Relaxed surfaces of KFeS2 (Pbca)

Miller indices refer to the conventional cell with roughly a = 6.6 Å, b = 13.2 Å, c = 19.1 Å. A slab's termination, or an adsorbate's site, needn't be the most stable one. Unless it was free, the lattice is the bulk crystal's, which may come from another functional.

A (102) slab (32 Fe, 32 K and 64 S atoms), relaxed in r2SCAN with the first 42 atoms held:
128
Lattice="12.9568 0 0 0 22.9764 0 0 0 25.9125" pbc="T T F"
Fe 12.822 10.073 11.179
Fe 6.613 21.561 11.179
Fe 6.343 9.972 11.33
Fe 0.135 21.46 11.33
S 6.147 0.758 11.353
S 11.849 3.362 11.435
S 2.475 6.032 11.41
S 0.332 12.246 11.353
S 7.587 14.85 11.435
S 4.003 17.52 11.41
Fe 3.465 4.032 11.51
S 4.224 9.269 11.467
Fe 3.014 15.52 11.51
S 2.255 20.757 11.467
K 9.978 0.888 12.145
K 9.457 12.377 12.145
K 12.404 6.292 12.545
K 7.031 17.78 12.545
K 5.925 6.236 12.628
K 0.553 17.724 12.628
S 8.954 5.088 12.818
S 10.481 16.576 12.818
K 3.5 0.251 13.095
K 2.979 11.74 13.095
S 0.332 9.248 13.195
S 6.147 20.737 13.195
S 6.81 10.957 13.274
S 12.625 22.445 13.274
K 9.457 8.466 13.375
K 9.978 19.954 13.375
S 4.003 3.63 13.651
S 2.475 15.118 13.651
K 7.031 2.481 13.842
K 12.404 13.969 13.842
K 0.553 2.426 13.925
K 5.925 13.914 13.925
K 2.979 7.829 14.324
K 3.5 19.317 14.324
Fe 9.492 4.685 14.959
Fe 9.943 16.173 14.959
S 10.481 2.685 15.059
S 8.954 14.173 15.059
S 5.752 1.768 7.844
S 0.726 13.256 7.844
K 10.544 1.395 7.872
S 0.242 3.051 7.936
K 8.891 12.883 7.872
S 6.236 14.54 7.936
K 3.351 3.783 8.034
K 3.127 15.272 8.034
S 3.874 7.057 8.351
S 2.605 18.545 8.351
K 7.003 5.819 8.541
K 12.432 17.307 8.541
K 0.464 6.07 8.615
K 6.014 17.558 8.615
K 3.072 11.3 9.045
K 3.407 22.789 9.045
S 10.405 6.18 9.6
S 9.03 17.669 9.6
S 1.09 8.927 9.732
S 5.388 20.415 9.732
S 12.644 0.044 9.812
Fe 6.487 2.305 9.773
S 8.658 2.944 9.767
S 6.792 11.532 9.812
Fe 12.948 13.794 9.773
S 10.777 14.433 9.767
Fe 0.255 2.241 9.956
Fe 9.552 8.122 10.037
Fe 6.223 13.729 9.956
Fe 9.883 19.61 10.037
Fe 3.027 7.825 10.171
Fe 3.451 19.313 10.171
S 5.393 4.132 10.466
S 1.086 15.62 10.466
S 10.654 9.869 10.622
S 8.781 21.357 10.622
S 7.508 8.122 10.734
S 11.928 19.61 10.734
S 2.304 2.258 10.868
Fe 9.926 4.351 10.912
S 4.175 13.746 10.868
Fe 9.509 15.839 10.912
S 10.712 10.978 14.926
S 8.723 22.466 14.926
S 1.064 5.278 15.196
Fe 12.782 10.2 15.158
S 5.415 16.767 15.196
Fe 6.653 21.688 15.158
S 6.956 7.997 15.306
Fe 6.402 10.179 15.308
S 12.479 19.485 15.306
Fe 0.076 21.667 15.308
Fe 3.058 4.291 15.579
Fe 3.421 15.779 15.579
S 5.422 0.552 15.716
S 1.056 12.041 15.716
S 10.58 6.471 15.78
S 4.225 10.354 15.788
S 8.856 17.959 15.78
S 2.253 21.842 15.788
Fe 12.707 6.85 15.979
Fe 6.728 18.338 15.979
S 7.633 4.501 16.218
S 11.802 15.989 16.218
Fe 9.937 0.853 16.273
Fe 6.287 6.184 16.256
Fe 9.498 12.341 16.273
Fe 0.191 17.672 16.256
Fe 3.38 0.569 16.433
Fe 3.098 12.057 16.433
S 4.226 5.798 16.735
S 2.252 17.286 16.735
S 0.273 8.779 16.833
S 7.541 11.3 16.802
S 6.205 20.267 16.833
S 11.894 22.789 16.802
S 2.501 2.503 16.896
S 3.978 13.991 16.896
K 10.027 9.295 17.551
K 9.408 20.783 17.551
K 12.174 2.953 17.686
K 7.261 14.441 17.686
K 6.277 2.458 18.055
K 0.201 13.946 18.055
S 9.113 1.261 18.21
S 10.322 12.749 18.21
